Relaxed point defects in YNbO4 (C2/c)

Each is one defect in a periodic cell, named by the atoms that it adds and removes. Nearby atoms may have rearranged, and its site needn't be the most stable one. Unless it was free, the lattice is the bulk crystal's, which may come from another functional.

Cr in place of one Y atom (CrNb10O40Y9, charge +3), loosely relaxed in r2SCAN:
60
Lattice="7.2411 5.4922 3.7761 7.2411 -5.4922 3.7761 3.2286 5.4922 -7.6013" pbc="T T T"
O 4.234 4.968 -6.36
O 6.188 5.775 -4.908
O 5.865 2.965 -4.832
Y 7.839 4.089 -4.802
Nb 4.36 4.11 -4.708
O 2.724 3.24 -4.391
O 7.943 2.004 -3.117
O 11.562 5.066 -3.057
O 11.088 7.784 -3.076
Nb 6.048 1.087 -2.895
Nb 9.6 6.659 -2.9
O 7.725 5.13 -2.767
O 8.128 7.766 -2.589
Cr 9.545 2.014 -2.475
O 11.334 2.073 -2.544
O 4.687 2.346 -2.54
O 9.361 3.331 -1.472
O 9.406 0.81 -1.309
O 6.279 0.359 -1.133
O 9.737 5.832 -1.131
Y 7.849 -1.486 -1.03
Y 4.374 4.075 -0.966
Nb 14.968 4.204 -1.036
O 13.453 3.018 -0.902
Y 11.488 4.14 -0.942
Nb 7.735 4.601 -0.904
O 13.079 5.781 -0.87
O 6.136 5.847 -0.791
O 2.502 0.369 -0.744
O 6.554 3.182 -0.701
O 11.119 2.332 0.484
O 4.104 2.319 0.59
O 11.557 -0.309 0.695
O 14.899 4.931 0.697
O 4.588 -0.299 0.79
Y 6.252 1.44 0.905
Y 13.244 1.43 0.853
O 8.132 5.223 0.87
O 8.085 -0.291 0.964
Nb 2.682 1.155 0.998
Nb 9.724 1.163 0.962
Y 9.747 6.975 0.965
O 11.489 5.234 1.075
O 8.362 2.378 1.241
O 12.997 3.158 2.438
O 5.996 3.096 2.533
O 9.531 -2.307 2.563
O 10.015 0.409 2.677
Nb 8.066 -1.175 2.804
Nb 11.596 4.335 2.839
O 6.312 0.3 2.927
Y 8.037 4.102 2.938
O 10.167 3.197 3.182
O 6.648 -2.344 3.349
O 14.866 2.387 4.507
Y 9.979 1.418 4.74
O 11.654 -0.323 4.856
Nb 13.466 1.164 4.898
O 12.047 2.358 5.084
O 13.636 0.311 6.576

Cr in place of one Y atom (CrNb10O40Y9, charge +1, atomic moments summing to 1.8 μB), loosely relaxed in r2SCAN:
60
Lattice="7.2411 5.4922 3.7761 7.2411 -5.4922 3.7761 3.2286 5.4922 -7.6013" pbc="T T T"
O 4.196 5.001 -6.401
O 5.83 3.005 -4.916
O 6.173 5.777 -4.906
Y 7.851 4.051 -4.763
Nb 4.354 4.162 -4.729
O 2.743 3.253 -4.399
O 7.799 2.167 -3.102
O 11.579 5.097 -3.051
O 11.088 7.803 -3.126
Nb 6.141 1.16 -2.904
Nb 9.605 6.68 -2.885
O 7.711 5.151 -2.734
O 4.692 2.343 -2.557
O 8.143 7.798 -2.568
Cr 9.572 1.862 -2.532
O 11.432 2.153 -2.472
O 9.365 3.285 -1.384
O 6.261 0.366 -1.146
O 9.409 0.725 -1.139
O 9.81 5.883 -1.141
Y 7.885 -1.424 -1.025
Y 4.367 4.079 -0.975
Y 11.464 4.118 -0.954
Nb 14.969 4.235 -1.02
Nb 7.833 4.424 -0.935
O 2.472 0.367 -0.754
O 13.483 3.063 -0.8
O 6.106 5.813 -0.787
O 13.088 5.809 -0.844
O 6.488 3.169 -0.649
O 4.066 2.307 0.608
O 11.159 2.338 0.56
O 11.592 -0.311 0.701
O 14.989 4.996 0.703
O 4.601 -0.339 0.789
O 8.15 5.183 0.807
Nb 9.709 1.212 0.892
Y 6.202 1.417 0.917
Y 13.277 1.413 0.9
Y 9.78 6.952 0.949
O 7.989 -0.303 1.001
Nb 2.62 1.158 0.996
O 11.403 5.184 1.084
O 8.32 2.38 1.255
O 9.527 -2.319 2.531
O 5.98 3.105 2.524
O 13.037 3.169 2.45
O 9.974 0.378 2.624
Nb 8.077 -1.169 2.811
Nb 11.605 4.326 2.823
Y 8.041 4.103 2.899
O 6.27 0.304 2.96
O 10.167 3.183 3.174
O 6.676 -2.346 3.324
O 14.894 2.358 4.452
Y 9.972 1.401 4.709
Nb 13.487 1.153 4.818
O 11.599 -0.343 4.853
O 12.057 2.331 5.068
O 13.655 0.312 6.525

Cr in place of one Y atom (CrNb10O40Y9, charge -1, atomic moments summing to 3.5 μB), loosely relaxed in r2SCAN:
60
Lattice="7.2411 5.4922 3.7761 7.2411 -5.4922 3.7761 3.2286 5.4922 -7.6013" pbc="T T T"
O 4.193 5.041 -6.477
O 5.735 3.095 -5.007
O 6.165 5.811 -4.903
Y 7.804 4.053 -4.767
Nb 4.283 4.272 -4.753
O 2.784 3.187 -4.416
O 7.671 2.246 -3.164
O 11.081 7.806 -3.193
O 11.532 5.122 -3.047
Nb 6.151 1.172 -2.892
Nb 9.622 6.672 -2.88
Cr 9.637 1.843 -2.829
O 7.734 5.135 -2.712
O 11.592 2.232 -2.527
O 4.682 2.319 -2.538
O 8.17 7.805 -2.547
O 9.382 3.223 -1.259
O 6.267 0.356 -1.131
O 9.845 5.869 -1.139
Y 7.949 -1.384 -1.006
Y 4.381 4.073 -0.972
Y 11.471 4.076 -0.973
Nb 14.994 4.281 -1.012
O 9.563 0.412 -0.905
Nb 7.908 4.328 -0.944
O 2.498 0.356 -0.796
O 6.052 5.836 -0.788
O 13.091 5.832 -0.85
O 13.534 3.108 -0.736
O 6.465 3.168 -0.623
O 4.096 2.306 0.604
O 11.228 2.339 0.596
O 15.043 5.047 0.72
O 4.606 -0.36 0.782
O 11.673 -0.326 0.752
Nb 9.763 1.186 0.843
O 8.149 5.172 0.792
Y 6.217 1.416 0.92
Y 13.313 1.413 0.917
Y 9.801 6.921 0.929
O 7.876 -0.338 1.047
Nb 2.634 1.163 0.966
O 11.412 5.144 1.072
O 8.323 2.333 1.245
O 9.545 -2.333 2.489
O 5.985 3.131 2.511
O 13.083 3.175 2.469
O 9.952 0.337 2.617
Nb 8.1 -1.172 2.795
Y 8.066 4.094 2.844
Nb 11.631 4.31 2.812
O 6.211 0.328 2.98
O 6.661 -2.33 3.188
O 10.181 3.174 3.161
O 14.93 2.337 4.401
Y 9.949 1.403 4.692
O 11.556 -0.349 4.849
Nb 13.495 1.171 4.761
O 12.036 2.324 5.049
O 13.644 0.306 6.465

Cr in place of one Y atom (CrNb10O40Y9, charge -3, atomic moments summing to 3.5 μB), loosely relaxed in r2SCAN:
60
Lattice="7.2411 5.4922 3.7761 7.2411 -5.4922 3.7761 3.2286 5.4922 -7.6013" pbc="T T T"
O 4.184 5.079 -6.48
O 5.728 3.128 -5.031
O 6.148 5.827 -4.879
Y 7.814 4.071 -4.752
Nb 4.265 4.283 -4.761
O 2.792 3.16 -4.432
O 11.142 7.825 -3.266
O 7.622 2.28 -3.192
O 11.545 5.131 -3.033
Nb 6.137 1.166 -2.9
Cr 9.626 1.756 -2.86
Nb 9.623 6.628 -2.875
O 7.707 5.136 -2.718
O 4.647 2.322 -2.522
O 11.628 2.276 -2.541
O 8.107 7.827 -2.48
O 9.382 3.183 -1.316
O 6.251 0.349 -1.111
O 9.784 5.822 -1.065
Y 7.943 -1.421 -1.022
Y 4.388 4.049 -0.966
Y 11.441 4.076 -0.995
Nb 14.99 4.289 -0.991
O 9.604 0.362 -0.912
Nb 7.939 4.338 -0.95
O 13.106 5.83 -0.874
O 2.522 0.348 -0.812
O 6.033 5.844 -0.78
O 13.529 3.132 -0.72
O 6.477 3.171 -0.618
O 4.13 2.32 0.596
O 11.229 2.32 0.569
O 15.057 5.082 0.731
O 4.601 -0.354 0.799
O 11.667 -0.35 0.752
Nb 9.774 1.152 0.844
O 8.086 5.157 0.831
Y 6.231 1.417 0.92
Y 13.348 1.428 0.935
Y 9.79 6.911 0.933
O 7.932 -0.339 1.02
Nb 2.644 1.167 0.976
O 11.418 5.141 1.053
O 8.345 2.33 1.224
O 9.54 -2.322 2.469
O 5.985 3.152 2.51
O 13.057 3.182 2.48
O 9.989 0.35 2.627
Nb 8.077 -1.156 2.803
Nb 11.632 4.354 2.813
O 6.242 0.319 2.915
Y 8.077 4.068 2.874
O 10.207 3.181 3.147
O 6.645 -2.323 3.177
O 14.912 2.33 4.407
Y 9.915 1.425 4.687
Nb 13.486 1.148 4.781
O 11.595 -0.351 4.869
O 12.033 2.316 5.063
O 13.648 0.344 6.532

Cr in place of one Y atom (CrNb10O40Y9, charge +2, atomic moments summing to 0.9 μB), loosely relaxed in r2SCAN:
60
Lattice="7.2411 5.4922 3.7761 7.2411 -5.4922 3.7761 3.2286 5.4922 -7.6013" pbc="T T T"
O 4.234 4.973 -6.382
O 5.858 2.979 -4.862
O 6.188 5.779 -4.911
Y 7.855 4.076 -4.791
Nb 4.368 4.136 -4.716
O 2.741 3.251 -4.392
O 7.906 2.053 -3.119
O 11.566 5.088 -3.055
O 11.089 7.796 -3.099
Nb 6.061 1.098 -2.904
Nb 9.606 6.671 -2.89
O 7.712 5.129 -2.749
O 4.693 2.349 -2.551
O 8.135 7.781 -2.578
Cr 9.525 1.934 -2.48
O 11.354 2.09 -2.507
O 9.35 3.306 -1.417
O 9.41 0.763 -1.183
O 6.271 0.366 -1.14
O 9.769 5.861 -1.13
Y 7.875 -1.45 -1.028
Y 4.367 4.083 -0.97
Y 11.462 4.124 -0.961
Nb 14.961 4.212 -1.037
O 13.456 3.034 -0.869
Nb 7.786 4.517 -0.909
O 13.075 5.79 -0.869
O 6.137 5.828 -0.784
O 2.498 0.367 -0.749
O 6.521 3.176 -0.678
O 11.144 2.348 0.531
O 4.08 2.309 0.597
O 11.59 -0.307 0.698
O 14.922 4.954 0.692
O 4.609 -0.325 0.787
O 8.147 5.206 0.848
Nb 9.716 1.202 0.925
Y 6.226 1.432 0.914
Y 13.263 1.423 0.877
O 8.031 -0.291 0.983
Nb 2.637 1.161 1
Y 9.757 6.97 0.958
O 11.477 5.227 1.074
O 8.337 2.384 1.259
O 13.021 3.167 2.446
O 9.531 -2.312 2.548
O 5.984 3.1 2.529
O 10.005 0.394 2.644
Nb 8.07 -1.167 2.802
Nb 11.604 4.331 2.833
O 6.285 0.313 2.946
Y 8.036 4.102 2.922
O 10.17 3.192 3.174
O 6.666 -2.33 3.305
O 14.882 2.371 4.47
Y 9.973 1.41 4.715
O 11.627 -0.331 4.851
Nb 13.478 1.162 4.863
O 12.05 2.343 5.073
O 13.641 0.306 6.551

N in place of one O atom (NNb10O39Y10, charge +1), loosely relaxed in r2SCAN:
60
Lattice="7.2411 5.4922 3.7761 7.2411 -5.4922 3.7761 3.2286 5.4922 -7.6013" pbc="T T T"
O 3.942 5.029 -6.488
O 5.659 3.156 -5.119
O 6.065 5.795 -4.931
Y 7.72 4.156 -4.774
Nb 4.227 4.313 -4.724
O 2.766 3.181 -4.375
O 9.973 3.562 -3.997
O 7.564 2.291 -3.284
N 10.793 4.613 -3.344
O 11.137 7.558 -3.288
Nb 6.104 1.164 -2.96
Nb 9.58 6.577 -2.987
Y 9.633 1.394 -2.816
O 7.696 5.114 -2.698
O 4.713 2.345 -2.592
O 11.731 2.21 -2.511
O 8.183 7.787 -2.49
O 6.284 0.352 -1.2
O 9.354 3.109 -1.233
O 9.824 5.786 -1.158
Y 7.942 -1.406 -1.068
Y 11.44 4.006 -1.016
Y 4.489 4.089 -0.958
Nb 15.008 4.293 -1.039
Nb 7.986 4.354 -0.951
O 13.058 5.799 -0.94
O 2.497 0.319 -0.798
O 9.618 0.366 -0.804
O 6.1 5.916 -0.783
O 13.574 3.15 -0.672
O 6.526 3.216 -0.616
O 11.238 2.343 0.637
O 4.565 -0.31 0.717
O 4.176 2.389 0.675
O 15.209 5.138 0.689
O 11.648 -0.305 0.814
O 8.132 5.253 0.79
Nb 2.761 1.176 0.917
Nb 9.786 1.192 0.938
Y 13.344 1.426 0.9
Y 6.251 1.461 0.883
Y 9.859 6.871 0.882
O 7.693 -2.934 0.984
O 7.872 -0.253 0.951
O 11.438 5.14 1.039
O 8.367 2.353 1.272
O 9.767 -2.456 2.499
Nb 8.28 -1.348 2.454
O 6.044 3.245 2.498
O 13.123 3.152 2.532
O 9.797 0.212 2.71
Y 8.124 4.074 2.832
Nb 11.667 4.314 2.776
O 5.812 0.539 2.862
O 10.235 3.136 3.138
Nb 13.532 1.215 4.748
Y 10.061 1.494 4.715
O 11.657 -0.259 4.847
O 12.125 2.403 5.136
O 13.736 0.438 6.478

N in place of one O atom (NNb10O39Y10, charge +3), loosely relaxed in r2SCAN:
60
Lattice="7.2411 5.4922 3.7761 7.2411 -5.4922 3.7761 3.2286 5.4922 -7.6013" pbc="T T T"
O 4.054 5.207 -6.469
O 5.67 3.228 -5.1
O 6.089 5.884 -4.896
Y 7.722 4.15 -4.692
Nb 4.198 4.338 -4.719
O 2.738 3.175 -4.479
O 10.045 3.229 -4.043
O 7.525 2.332 -3.227
N 11.116 3.703 -3.2
O 11.133 7.694 -3.234
Nb 6.056 1.194 -2.934
Nb 9.56 6.732 -2.941
Y 9.528 1.313 -2.799
O 11.684 2.489 -2.693
O 7.697 5.19 -2.688
O 4.666 2.381 -2.613
O 8.108 7.859 -2.566
O 9.945 5.812 -1.298
O 6.21 0.369 -1.166
O 9.327 3.115 -1.224
Y 7.888 -1.381 -1.085
Nb 7.928 4.319 -0.968
Nb 14.968 4.262 -1.025
Y 4.43 4.106 -0.95
O 13.015 5.827 -0.899
O 2.508 0.35 -0.803
O 9.614 0.355 -0.801
Y 11.401 4.031 -0.826
O 13.502 3.164 -0.667
O 6.471 3.205 -0.599
O 11.181 2.335 0.69
O 4.111 2.413 0.674
O 15.163 5.155 0.688
O 8.163 5.271 0.719
O 11.614 -0.306 0.813
O 4.506 -0.233 0.817
Y 9.842 6.898 0.826
O 7.657 -2.916 0.922
O 7.863 -0.222 0.875
Nb 2.794 1.125 0.916
Y 13.271 1.442 0.949
Y 6.251 1.462 0.931
Nb 9.724 1.174 0.964
O 11.391 5.174 1.088
O 8.335 2.371 1.296
Nb 8.191 -1.41 2.329
O 9.716 -2.422 2.374
O 5.984 3.133 2.573
O 13.071 3.179 2.553
O 9.685 0.189 2.728
Y 8.104 4.08 2.845
Nb 11.646 4.361 2.826
O 6.32 0.243 2.996
O 13.272 0.418 3.015
O 10.229 3.184 3.192
Nb 13.483 1.184 4.766
Y 10.034 1.53 4.756
O 11.625 -0.263 4.883
O 12.129 2.411 5.191
O 13.728 0.349 6.464

N in place of one O atom (NNb10O39Y10, atomic moments summing to 0.7 μB), loosely relaxed in r2SCAN:
60
Lattice="7.2411 5.4922 3.7761 7.2411 -5.4922 3.7761 3.2286 5.4922 -7.6013" pbc="T T T"
O 4.032 5.141 -6.495
O 5.679 3.161 -5.093
O 6.142 5.831 -4.918
Y 7.772 4.079 -4.763
Nb 4.229 4.298 -4.756
O 2.778 3.16 -4.435
O 7.526 2.327 -3.212
O 11.072 7.824 -3.222
O 11.533 5.149 -3.048
Nb 6.075 1.2 -2.866
Y 9.63 1.382 -2.891
Nb 9.625 6.684 -2.869
O 7.738 5.137 -2.68
O 11.73 2.329 -2.565
O 4.624 2.343 -2.544
O 8.172 7.817 -2.532
N 9.376 3.114 -1.261
O 6.292 0.355 -1.132
O 9.855 5.843 -1.14
Y 7.923 -1.408 -0.971
Y 4.368 4.088 -0.962
Y 11.512 4.089 -0.978
Nb 15.025 4.311 -0.997
Nb 7.896 4.311 -0.935
O 2.485 0.346 -0.798
O 9.581 0.331 -0.817
O 13.125 5.843 -0.824
O 13.585 3.16 -0.656
O 6.428 3.181 -0.621
O 4.136 2.332 0.606
O 11.236 2.335 0.581
O 11.673 -0.337 0.75
O 15.228 5.141 0.746
O 4.598 -0.34 0.771
O 8.111 5.192 0.78
Nb 2.699 1.181 0.944
Nb 9.788 1.19 0.907
Y 6.23 1.424 0.924
Y 13.326 1.416 0.909
Y 9.773 6.913 0.918
O 7.872 -0.317 1.088
O 11.423 5.161 1.08
O 8.348 2.383 1.162
O 9.526 -2.314 2.476
O 6.002 3.161 2.495
O 13.075 3.174 2.472
O 9.972 0.365 2.646
Nb 8.076 -1.178 2.82
Y 8.088 4.088 2.817
Nb 11.625 4.311 2.811
O 6.181 0.342 2.998
O 13.217 0.385 2.97
O 10.175 3.164 3.131
O 6.636 -2.328 3.172
O 14.916 2.355 4.38
Nb 13.469 1.204 4.701
Y 9.936 1.422 4.715
O 11.561 -0.34 4.872
O 12.021 2.347 5.043
O 13.665 0.337 6.431

N in place of one O atom (NNb10O39Y10, charge +2, atomic moments summing to 0.8 μB), loosely relaxed in r2SCAN:
60
Lattice="7.2411 5.4922 3.7761 7.2411 -5.4922 3.7761 3.2286 5.4922 -7.6013" pbc="T T T"
O 3.954 5.043 -6.477
O 5.661 3.167 -5.116
O 6.083 5.811 -4.914
Y 7.7 4.157 -4.765
Nb 4.208 4.299 -4.718
O 2.741 3.168 -4.406
O 9.994 3.467 -4.041
N 10.732 4.424 -3.387
O 7.565 2.304 -3.28
O 11.129 7.56 -3.256
Nb 6.098 1.176 -2.965
Nb 9.538 6.644 -2.929
Y 9.625 1.363 -2.807
O 7.727 5.15 -2.699
O 4.702 2.357 -2.613
O 8.153 7.84 -2.55
O 11.729 2.254 -2.516
O 6.271 0.359 -1.207
O 9.356 3.115 -1.244
O 9.869 5.794 -1.189
Y 7.917 -1.386 -1.105
Y 4.489 4.089 -0.956
Nb 7.97 4.337 -0.953
Nb 14.995 4.28 -1.046
Y 11.438 3.997 -0.932
O 13.041 5.795 -0.937
O 2.502 0.327 -0.781
O 9.62 0.364 -0.805
O 6.099 5.899 -0.786
O 13.556 3.148 -0.667
O 6.517 3.199 -0.63
O 4.58 -0.296 0.749
O 11.225 2.345 0.653
O 4.161 2.4 0.674
O 15.206 5.149 0.668
O 11.629 -0.305 0.817
O 8.153 5.238 0.768
O 7.869 -0.259 0.888
Nb 2.75 1.184 0.935
Nb 9.773 1.191 0.936
Y 13.306 1.423 0.912
Y 6.238 1.457 0.893
Y 9.865 6.854 0.876
O 7.695 -2.939 0.954
O 11.426 5.139 1.059
O 8.354 2.347 1.271
Nb 8.281 -1.379 2.34
O 9.762 -2.453 2.457
O 6.032 3.221 2.506
O 13.11 3.153 2.538
O 9.74 0.189 2.704
Y 8.121 4.071 2.838
Nb 11.661 4.326 2.805
O 6.019 0.434 2.906
O 10.232 3.141 3.15
Nb 13.516 1.205 4.747
Y 10.054 1.504 4.724
O 11.655 -0.253 4.847
O 12.13 2.407 5.145
O 13.757 0.431 6.466

N in place of one O atom (NNb24O95Y24, charge -1), relaxed in r2SCAN:
144
Lattice="0.4703 -5.4922 11.3873 -7.0843 10.9844 0.0196 -7.0843 -10.9844 0.0196" pbc="T T T"
O -2.952 2.319 0.629
O -6.469 7.815 0.64
O -6.496 -3.093 0.652
O -10.018 2.323 0.658
N -6.105 -5.786 0.777
O -9.557 -0.356 0.804
O -2.487 -0.354 0.787
O -6.016 5.138 0.799
Nb -7.85 -4.375 0.935
Y -4.419 -4.091 0.945
Y -7.941 -9.573 0.964
Y -11.432 -4.088 0.979
Nb -11.477 1.191 0.979
Nb -4.398 1.186 0.961
Y -7.931 1.415 0.97
Nb -7.926 6.681 0.973
O -9.848 -5.878 1.138
O -6.29 -0.332 1.132
O -9.82 5.142 1.147
O -13.385 -0.357 1.152
O -5.851 -8.673 1.303
O -9.344 -3.208 1.313
O -2.29 -3.163 1.282
O -5.842 2.336 1.294
O -11.71 -2.338 2.548
O -4.626 -2.334 2.539
O -8.168 3.159 2.546
O -8.185 -7.844 2.556
O -7.78 -5.159 2.747
O -11.257 0.336 2.703
O -4.173 0.343 2.691
O -7.709 5.839 2.707
Y -6.096 -6.88 2.835
Y -2.537 -1.418 2.848
Nb -9.614 -6.675 2.882
Y -9.611 -1.442 2.851
Nb -13.16 -1.197 2.883
Nb -6.08 -1.196 2.856
Y -6.075 4.083 2.863
Nb -9.622 4.302 2.877
O -7.989 -10.646 3.033
O -11.527 -5.144 3.049
O -4.426 -5.143 3.036
O -7.988 0.343 3.024
O -3.988 -7.823 3.182
O -7.524 -2.325 3.225
O -0.444 -2.336 3.177
O -3.99 3.162 3.193
O -6.324 -8.659 4.433
O -2.774 -3.158 4.43
O -6.325 2.33 4.433
O -9.871 -3.162 4.453
O -5.866 -11.334 4.593
O -9.441 -5.844 4.635
O -2.316 -5.838 4.593
O -5.867 -0.348 4.589
Nb -7.776 -9.791 4.758
Nb -11.317 -4.307 4.787
Nb -4.227 -4.3 4.761
Y -7.783 -4.089 4.767
Nb -7.776 1.185 4.756
Y -11.315 1.408 4.763
Y -4.233 1.414 4.751
Y -7.768 6.904 4.771
O -6.135 -5.834 4.93
O -9.673 -0.352 4.919
O -2.605 -0.348 4.909
O -6.137 5.145 4.933
O -9.229 -8.657 5.105
O -12.765 -3.16 5.113
O -5.682 -3.165 5.091
O -9.223 2.329 5.095
O -4.473 -7.825 6.318
O -8.017 -2.333 6.336
O -0.93 -2.329 6.316
O -4.48 3.162 6.33
O -7.565 -10.64 6.488
O -4.014 -5.151 6.49
O -11.116 -5.141 6.526
O -7.559 0.348 6.488
Nb -2.389 -1.196 6.637
Y -5.921 -12.381 6.679
Y -9.474 -6.903 6.679
Y -2.382 -6.908 6.651
Nb -5.924 -6.685 6.653
Y -5.931 -1.412 6.653
Nb -9.47 -1.19 6.656
Nb -5.925 4.308 6.67
O -7.838 -5.149 6.832
O -11.354 0.346 6.819
O -4.298 0.346 6.812
O -7.829 5.841 6.839
O -7.378 -7.822 6.981
O -10.919 -2.33 7.003
O -3.842 -2.335 6.974
O -7.373 3.162 6.992
O -9.714 -8.659 8.236
O -13.258 -3.159 8.244
O -6.173 -3.161 8.224
O -9.71 2.33 8.227
O -5.716 -5.833 8.383
O -9.24 -0.355 8.384
O -2.183 -0.352 8.363
O -5.714 5.146 8.404
Nb -4.086 -9.799 8.549
Y -7.606 -9.579 8.549
Y -4.086 -4.084 8.548
Nb -4.079 1.184 8.546
Nb -7.623 -4.301 8.56
Nb -0.537 -4.297 8.553
Y -11.168 -4.062 8.596
Y -7.626 1.406 8.561
O -5.952 -11.286 8.72
O -9.529 -5.835 8.738
O -2.445 -5.843 8.713
O -5.986 -0.349 8.717
O -5.519 -8.63 8.878
O -9.07 -3.161 8.892
O -2.003 -3.169 8.856
O -5.529 2.328 8.882
O -7.855 -7.813 10.1
O -4.332 -2.338 10.116
O -7.861 3.151 10.133
O -11.394 -2.329 10.161
O -3.78 -10.601 10.266
O -0.326 -5.163 10.273
O -7.403 -5.141 10.293
O -3.87 0.342 10.276
Nb -2.228 -6.69 10.442
Y -2.235 -1.426 10.438
Nb -5.807 -12.176 10.497
Y -5.771 -6.896 10.453
Nb -9.305 -6.691 10.462
Y -9.333 -1.411 10.467
Nb -5.776 -1.189 10.455
Y -5.767 4.068 10.461
O -7.745 -10.641 10.575
O -11.221 -5.157 10.642
O -4.136 -5.144 10.611
O -7.662 0.346 10.626
O -7.266 -13.362 10.775
O -10.756 -7.833 10.795
O -3.682 -7.815 10.776
O -7.223 -2.333 10.786
